Relaxed structures from a DFT study of MoF6 adsorbed on Mo(110) precovered with 10.7 H per nm²

They can include metastable forms and reference structures, such as a clean host or a free molecule. Learned potentials proposed many of the starting structures, and made any amorphous part.

A slab (F6H12Mo65), relaxed in rev-vdW-DF2 with the first 32 atoms held:
83
Lattice="10.9074 0 0 -3.6358 10.2836 0 0 0 25" pbc="T T F"
Mo 0 0 6
Mo 2.727 0 6
Mo 5.454 0 6
Mo 8.181 0 6
Mo -0.909 2.571 6
Mo 1.818 2.571 6
Mo 4.545 2.571 6
Mo 7.272 2.571 6
Mo -1.818 5.142 6
Mo 0.909 5.142 6
Mo 3.636 5.142 6
Mo 6.363 5.142 6
Mo -2.727 7.713 6
Mo 0 7.713 6
Mo 2.727 7.713 6
Mo 5.454 7.713 6
Mo 0.909 1.285 8.226
Mo 3.636 1.285 8.226
Mo 6.363 1.285 8.226
Mo 9.089 1.285 8.226
Mo 0 3.856 8.226
Mo 2.727 3.856 8.226
Mo 5.454 3.856 8.226
Mo 8.181 3.856 8.226
Mo -0.909 6.427 8.226
Mo 1.818 6.427 8.226
Mo 4.545 6.427 8.226
Mo 7.272 6.427 8.226
Mo -1.818 8.998 8.226
Mo 0.909 8.998 8.226
Mo 3.636 8.998 8.226
Mo 6.363 8.998 8.226
Mo -0.895 2.549 10.445
Mo 6.377 5.141 10.437
Mo 8.167 7.7 10.43
Mo 5.45 0.014 10.479
Mo 1.831 2.545 10.456
Mo 4.546 2.586 10.476
Mo 7.267 2.569 10.473
Mo -1.815 5.14 10.465
Mo 0.94 5.127 10.47
Mo 3.634 5.158 10.466
Mo 0.036 7.705 10.458
Mo 2.721 7.719 10.479
Mo 5.455 7.713 10.459
Mo -3.631 10.278 10.457
Mo -0.904 10.276 10.461
Mo 4.532 10.282 10.469
Mo 0.048 3.751 12.593
Mo 8.205 3.839 12.589
Mo -0.913 6.359 12.606
Mo 4.624 6.449 12.581
Mo -1.786 8.912 12.585
Mo 6.45 8.999 12.646
Mo 3.62 1.249 12.662
Mo 0.933 1.329 12.685
Mo 6.383 1.3 12.695
Mo 9.128 1.273 12.663
Mo 2.827 3.844 12.729
Mo 5.429 3.855 12.681
Mo 7.314 6.4 12.655
Mo 0.836 8.875 12.716
Mo 3.698 9.041 12.651
Mo 1.81 6.405 12.776
H 4.989 0.236 13.633
H 3.256 7.377 13.585
H 9.463 2.922 13.716
H 0.251 5.365 13.687
H 5.873 5.533 13.72
H 8.571 5.492 13.743
H 7.698 8.086 13.749
H 5.056 8.195 13.697
H 7.675 0.427 13.783
H 10.401 0.365 13.757
H -0.508 8.943 13.989
H 1.246 7.642 14.071
F 2.26 1.097 14.364
F 5.906 2.708 14.398
F 2.444 5.093 14.408
Mo 3.615 2.883 15.068
F 4.293 1.306 15.819
F 4.574 4.221 15.932
F 2.024 3.068 16.004

A slab (F6H12Mo65, net moment 1.4 μB), relaxed in rev-vdW-DF2 with the first 32 atoms held:
83
Lattice="10.9074 0 0 -3.6358 10.2836 0 0 0 25" pbc="T T F"
Mo 0 0 6
Mo 2.727 0 6
Mo 5.454 0 6
Mo 8.181 0 6
Mo -0.909 2.571 6
Mo 1.818 2.571 6
Mo 4.545 2.571 6
Mo 7.272 2.571 6
Mo -1.818 5.142 6
Mo 0.909 5.142 6
Mo 3.636 5.142 6
Mo 6.363 5.142 6
Mo -2.727 7.713 6
Mo 0 7.713 6
Mo 2.727 7.713 6
Mo 5.454 7.713 6
Mo 0.909 1.285 8.226
Mo 3.636 1.285 8.226
Mo 6.363 1.285 8.226
Mo 9.089 1.285 8.226
Mo 0 3.856 8.226
Mo 2.727 3.856 8.226
Mo 5.454 3.856 8.226
Mo 8.181 3.856 8.226
Mo -0.909 6.427 8.226
Mo 1.818 6.427 8.226
Mo 4.545 6.427 8.226
Mo 7.272 6.427 8.226
Mo -1.818 8.998 8.226
Mo 0.909 8.998 8.226
Mo 3.636 8.998 8.226
Mo 6.363 8.998 8.226
Mo 5.462 7.716 10.449
Mo 1.833 10.281 10.448
Mo -0.906 2.559 10.455
Mo 1.816 2.562 10.454
Mo 4.533 2.584 10.465
Mo 7.273 2.573 10.452
Mo -1.812 5.132 10.452
Mo 0.93 5.127 10.477
Mo 6.348 5.148 10.46
Mo 3.623 5.15 10.484
Mo -2.719 7.705 10.462
Mo 0.031 7.689 10.463
Mo 2.752 7.699 10.467
Mo -3.628 10.279 10.455
Mo -0.899 10.28 10.462
Mo 4.55 10.281 10.466
Mo 3.646 1.245 12.604
Mo 6.377 1.275 12.649
Mo 0.02 3.777 12.632
Mo 8.183 3.849 12.649
Mo 5.469 3.85 12.577
Mo -0.841 6.385 12.639
Mo 7.315 6.431 12.596
Mo 0.989 8.942 12.626
Mo 3.685 8.999 12.606
Mo 0.936 1.216 12.661
Mo 9.121 1.279 12.667
Mo 2.78 3.82 12.683
Mo 4.591 6.414 12.671
Mo -1.756 8.962 12.666
Mo 6.439 9.004 12.657
Mo 1.854 6.457 12.753
H 4.941 0.347 13.707
H 7.658 0.372 13.729
H 1.268 2.837 13.702
H 6.715 2.957 13.726
H 0.357 5.39 13.709
H 8.582 5.525 13.705
H -0.469 8.043 13.748
H 5.002 8.143 13.688
H 7.697 8.08 13.744
H 2.22 0.34 13.758
H 10.372 0.378 13.786
H 9.448 2.958 13.759
F 3.197 3.898 14.794
F 4.791 5.898 14.767
F 2.236 6.409 14.848
Mo 3.422 5.386 16.161
F 1.897 4.753 16.991
F 3.798 6.945 17.096
F 4.661 4.396 17.151

A slab (F6H12Mo65, net moment 1.6 μB), relaxed in rev-vdW-DF2 with the first 32 atoms held:
83
Lattice="10.9074 0 0 -3.6358 10.2836 0 0 0 25" pbc="T T F"
Mo 0 0 6
Mo 2.727 0 6
Mo 5.454 0 6
Mo 8.181 0 6
Mo -0.909 2.571 6
Mo 1.818 2.571 6
Mo 4.545 2.571 6
Mo 7.272 2.571 6
Mo -1.818 5.142 6
Mo 0.909 5.142 6
Mo 3.636 5.142 6
Mo 6.363 5.142 6
Mo -2.727 7.713 6
Mo 0 7.713 6
Mo 2.727 7.713 6
Mo 5.454 7.713 6
Mo 0.909 1.285 8.226
Mo 3.636 1.285 8.226
Mo 6.363 1.285 8.226
Mo 9.089 1.285 8.226
Mo 0 3.856 8.226
Mo 2.727 3.856 8.226
Mo 5.454 3.856 8.226
Mo 8.181 3.856 8.226
Mo -0.909 6.427 8.226
Mo 1.818 6.427 8.226
Mo 4.545 6.427 8.226
Mo 7.272 6.427 8.226
Mo -1.818 8.998 8.226
Mo 0.909 8.998 8.226
Mo 3.636 8.998 8.226
Mo 6.363 8.998 8.226
Mo -0.9 2.561 10.448
Mo -1.812 5.131 10.449
Mo 5.462 7.721 10.45
Mo -3.625 10.278 10.448
Mo 1.818 2.564 10.473
Mo 4.54 2.579 10.471
Mo 7.262 2.58 10.466
Mo 0.922 5.138 10.465
Mo 3.626 5.141 10.489
Mo 6.354 5.14 10.46
Mo -2.719 7.7 10.464
Mo 0.029 7.688 10.462
Mo 2.748 7.699 10.46
Mo -0.899 10.269 10.452
Mo 1.833 10.281 10.457
Mo 4.545 10.28 10.46
Mo 0.917 1.23 12.646
Mo 3.657 1.205 12.635
Mo 9.159 1.264 12.636
Mo -0.002 3.769 12.634
Mo -0.831 6.391 12.639
Mo 4.572 6.418 12.634
Mo 7.329 6.431 12.581
Mo 0.988 8.948 12.62
Mo 3.701 8.993 12.617
Mo 6.42 9.013 12.637
Mo 6.407 1.27 12.656
Mo 2.747 3.829 12.654
Mo 5.509 3.894 12.675
Mo 8.199 3.854 12.652
Mo -1.774 9 12.667
Mo 1.86 6.465 12.756
H 4.165 2.79 13.562
H 4.953 0.314 13.718
H 7.697 0.355 13.728
H 1.246 2.823 13.689
H 0.374 5.39 13.703
H 8.591 5.536 13.704
H -0.479 8.054 13.732
H 4.994 8.086 13.701
H 7.698 8.089 13.719
H 2.173 0.354 13.787
H 9.458 2.94 13.767
H 6.769 2.957 13.757
F 5.026 5.348 14.511
F 2.284 6.542 14.828
F 2.787 4.077 14.915
Mo 3.553 5.46 16.073
F 4.362 7.089 16.394
F 4.591 4.24 17.032
F 2.22 5.404 17.373

A slab (F6H12Mo65), relaxed in rev-vdW-DF2 with the first 32 atoms held:
83
Lattice="10.9074 0 0 -3.6358 10.2836 0 0 0 25" pbc="T T F"
Mo 0 0 6
Mo 2.727 0 6
Mo 5.454 0 6
Mo 8.181 0 6
Mo -0.909 2.571 6
Mo 1.818 2.571 6
Mo 4.545 2.571 6
Mo 7.272 2.571 6
Mo -1.818 5.142 6
Mo 0.909 5.142 6
Mo 3.636 5.142 6
Mo 6.363 5.142 6
Mo -2.727 7.713 6
Mo 0 7.713 6
Mo 2.727 7.713 6
Mo 5.454 7.713 6
Mo 0.909 1.285 8.226
Mo 3.636 1.285 8.226
Mo 6.363 1.285 8.226
Mo 9.089 1.285 8.226
Mo 0 3.856 8.226
Mo 2.727 3.856 8.226
Mo 5.454 3.856 8.226
Mo 8.181 3.856 8.226
Mo -0.909 6.427 8.226
Mo 1.818 6.427 8.226
Mo 4.545 6.427 8.226
Mo 7.272 6.427 8.226
Mo -1.818 8.998 8.226
Mo 0.909 8.998 8.226
Mo 3.636 8.998 8.226
Mo 6.363 8.998 8.226
Mo 0.938 5.132 10.449
Mo 0.011 7.704 10.427
Mo 5.443 0.009 10.471
Mo -0.894 2.546 10.455
Mo 1.835 2.546 10.454
Mo 4.559 2.582 10.483
Mo 7.269 2.574 10.486
Mo -1.809 5.138 10.459
Mo 6.38 5.144 10.464
Mo 3.659 5.159 10.462
Mo -2.72 7.71 10.46
Mo 2.735 7.695 10.455
Mo 5.459 7.714 10.467
Mo -3.632 10.277 10.455
Mo -0.922 10.28 10.454
Mo 4.53 10.282 10.473
Mo 9.175 1.27 12.636
Mo 0.125 3.814 12.601
Mo 8.259 3.864 12.621
Mo 1.809 6.417 12.634
Mo -1.82 8.906 12.564
Mo 0.916 8.925 12.613
Mo 3.606 1.23 12.666
Mo 0.93 1.339 12.697
Mo 2.838 3.817 12.71
Mo 5.442 3.79 12.706
Mo -0.871 6.379 12.661
Mo 4.604 6.382 12.663
Mo 7.292 6.376 12.677
Mo 3.689 9.033 12.658
Mo 6.387 8.98 12.657
Mo 6.374 1.219 12.759
H 7.815 2.222 13.579
H 4.828 0.226 13.7
H 9.65 2.989 13.659
H -0.526 8.069 13.714
H 2.255 8.073 13.678
H 7.655 8.07 13.743
H 10.41 0.339 13.758
H 0.362 5.441 13.758
H 5.894 5.5 13.75
H 8.581 5.527 13.777
H 4.928 8.098 13.754
H 7.168 0.08 13.998
F 3 5.618 14.165
F 2.239 1.103 14.38
F 5.84 2.637 14.475
Mo 3.686 2.839 15.046
F 4.216 1.225 15.856
F 2.079 3.298 15.878
F 4.582 4.245 15.878

A slab (F6H12Mo65, net moment 1.5 μB), relaxed in rev-vdW-DF2 with the first 32 atoms held:
83
Lattice="10.9074 0 0 -3.6358 10.2836 0 0 0 25" pbc="T T F"
Mo 0 0 6
Mo 2.727 0 6
Mo 5.454 0 6
Mo 8.181 0 6
Mo -0.909 2.571 6
Mo 1.818 2.571 6
Mo 4.545 2.571 6
Mo 7.272 2.571 6
Mo -1.818 5.142 6
Mo 0.909 5.142 6
Mo 3.636 5.142 6
Mo 6.363 5.142 6
Mo -2.727 7.713 6
Mo 0 7.713 6
Mo 2.727 7.713 6
Mo 5.454 7.713 6
Mo 0.909 1.285 8.226
Mo 3.636 1.285 8.226
Mo 6.363 1.285 8.226
Mo 9.089 1.285 8.226
Mo 0 3.856 8.226
Mo 2.727 3.856 8.226
Mo 5.454 3.856 8.226
Mo 8.181 3.856 8.226
Mo -0.909 6.427 8.226
Mo 1.818 6.427 8.226
Mo 4.545 6.427 8.226
Mo 7.272 6.427 8.226
Mo -1.818 8.998 8.226
Mo 0.909 8.998 8.226
Mo 3.636 8.998 8.226
Mo 6.363 8.998 8.226
Mo -0.897 10.277 10.443
Mo 0.007 0.001 10.461
Mo 1.824 2.581 10.461
Mo 4.541 2.58 10.469
Mo 7.278 2.569 10.459
Mo 9.998 2.562 10.457
Mo -1.799 5.124 10.465
Mo 0.918 5.139 10.477
Mo 3.636 5.144 10.463
Mo 6.373 5.134 10.46
Mo -2.71 7.693 10.47
Mo 0.008 7.7 10.466
Mo 2.733 7.716 10.469
Mo 5.469 7.708 10.455
Mo 1.826 10.279 10.452
Mo 4.551 10.277 10.452
Mo 0.927 1.217 12.584
Mo 6.416 1.242 12.637
Mo 9.092 1.23 12.633
Mo 3.65 1.265 12.646
Mo 0.031 3.822 12.632
Mo 8.205 3.821 12.649
Mo 5.452 3.851 12.633
Mo 1.846 6.388 12.633
Mo 4.634 6.411 12.628
Mo 7.32 6.4 12.631
Mo 0.985 9.022 12.631
Mo 2.728 3.785 12.696
Mo -0.852 6.42 12.707
Mo 6.376 8.945 12.676
Mo -1.774 8.965 12.65
Mo 3.674 9.012 12.65
H 3.229 5.476 13.622
H 10.384 0.328 13.718
H 2.192 0.354 13.721
H 4.944 0.376 13.747
H 6.761 2.943 13.723
H 9.5 2.862 13.681
H 8.576 5.48 13.738
H 2.277 8.09 13.689
H 7.689 8.057 13.743
H -0.472 8.19 13.74
H 4.034 2.899 13.762
H 4.932 8.106 13.781
F 1.265 3.622 14.513
F 0.506 6.214 14.55
F -0.91 4.374 15.722
F 2.589 5.41 15.92
Mo 0.823 4.888 16.197
F 1.104 3.571 17.483
F 0.405 6.138 17.512
